Relaxed surfaces of In2GeTe (I-42d)

Miller indices refer to the conventional cell with roughly a = 6.5 Å, c = 13.0 Å. A slab's termination, or an adsorbate's site, needn't be the most stable one. Unless it was free, the lattice is the bulk crystal's, which may come from another functional.

A (110) slab with H added as an adsorbate (4 Ge, 1 H, 8 In and 4 Te atoms, net moment 1 μB), relaxed in r2SCAN with the first 8 atoms held:
17
Lattice="7.8408 0 0 -2.6262 7.388 0 0 0 21.5233" pbc="T T F"
Ge 2.803 3.705 5.622
Te 7.699 0.017 6.016
In 0.526 2.745 6.57
In 2.536 6.089 6.739
In 3.739 2.688 7.94
Ge 3.749 0.097 8.419
Te 6.442 3.78 8.466
In -1.403 6.749 8.486
Ge 7.644 0.081 10.594
Te 2.566 3.763 10.551
In 2.479 6.739 10.566
In -0.123 2.676 10.917
In -1.311 6.308 12.348
Ge 6.36 3.779 12.902
In 3.849 2.853 13.068
Te 1.24 7.301 13.103
H -0.664 3.44 14.167

A (110) slab with H added as an adsorbate (4 Ge, 1 H, 8 In and 4 Te atoms, net moment 1 μB), relaxed in r2SCAN with the first 8 atoms held:
17
Lattice="7.8408 0 0 -2.6262 7.388 0 0 0 21.5233" pbc="T T F"
Ge 2.803 3.705 5.622
Te 7.699 0.017 6.016
In 0.526 2.745 6.57
In 2.536 6.089 6.739
In 3.739 2.688 7.94
Ge 3.749 0.097 8.419
Te 6.442 3.78 8.466
In -1.403 6.749 8.486
Te 2.542 3.764 10.536
Ge 7.647 0.087 10.595
In 2.486 6.739 10.561
In -0.147 2.685 10.964
In -1.305 6.309 12.36
Ge 6.317 3.78 12.931
In 3.841 2.85 13.005
Te 1.244 7.341 13.08
H 2.673 3.287 14.21

A (110) slab with H added as an adsorbate (4 Ge, 1 H, 8 In and 4 Te atoms, net moment 1 μB), relaxed in r2SCAN with the first 8 atoms held:
17
Lattice="7.8408 0 0 -2.6262 7.388 0 0 0 21.5233" pbc="T T F"
Ge 2.803 3.705 5.622
Te 7.699 0.017 6.016
In 0.526 2.745 6.57
In 2.536 6.089 6.739
In 3.739 2.688 7.94
Ge 3.749 0.097 8.419
Te 6.442 3.78 8.466
In -1.403 6.749 8.486
Te 2.465 3.785 10.529
In 2.504 6.773 10.553
Ge 5.07 7.359 10.636
In -0.202 2.585 10.95
In 4.342 2.759 12.44
Ge -1.271 4.026 12.915
In -1.606 6.71 12.902
Te 3.858 0.063 13.058
H -2.179 7.318 14.421

A (110) slab with H added as an adsorbate (4 Ge, 1 H, 8 In and 4 Te atoms, net moment 1 μB), relaxed in r2SCAN with the first 8 atoms held:
17
Lattice="7.8408 0 0 -2.6262 7.388 0 0 0 21.5233" pbc="T T F"
Ge 2.803 3.705 5.622
Te 7.699 0.017 6.016
In 0.526 2.745 6.57
In 2.536 6.089 6.739
In 3.739 2.688 7.94
Ge 3.749 0.097 8.419
Te 6.442 3.78 8.466
In -1.403 6.749 8.486
Te 2.504 3.808 10.541
In 2.476 6.801 10.568
Ge 5.039 7.385 10.623
In -0.158 2.585 10.952
H -1.325 4.899 11.803
In 4.458 2.81 12.407
In -1.648 6.746 12.956
Te 3.863 0.122 13.073
Ge -1.092 3.935 13.108

A (110) slab (4 Ge, 8 In and 4 Te atoms), relaxed in r2SCAN with the first 8 atoms held:
16
Lattice="7.8408 0 0 -2.6262 7.388 0 0 0 21.5233" pbc="T T F"
Ge 2.803 3.705 5.622
Te 7.699 0.017 6.016
In 0.526 2.745 6.57
In 2.536 6.089 6.739
In 3.739 2.688 7.94
Ge 3.749 0.097 8.419
Te 6.442 3.78 8.466
In -1.403 6.749 8.486
Te 2.516 3.771 10.548
In 2.519 6.735 10.535
Ge 7.67 0.093 10.604
In -0.19 2.685 11.092
In -1.373 6.098 12.286
In 4.438 2.759 12.455
Te 3.793 0.019 13.002
Ge -1.121 3.712 13.406
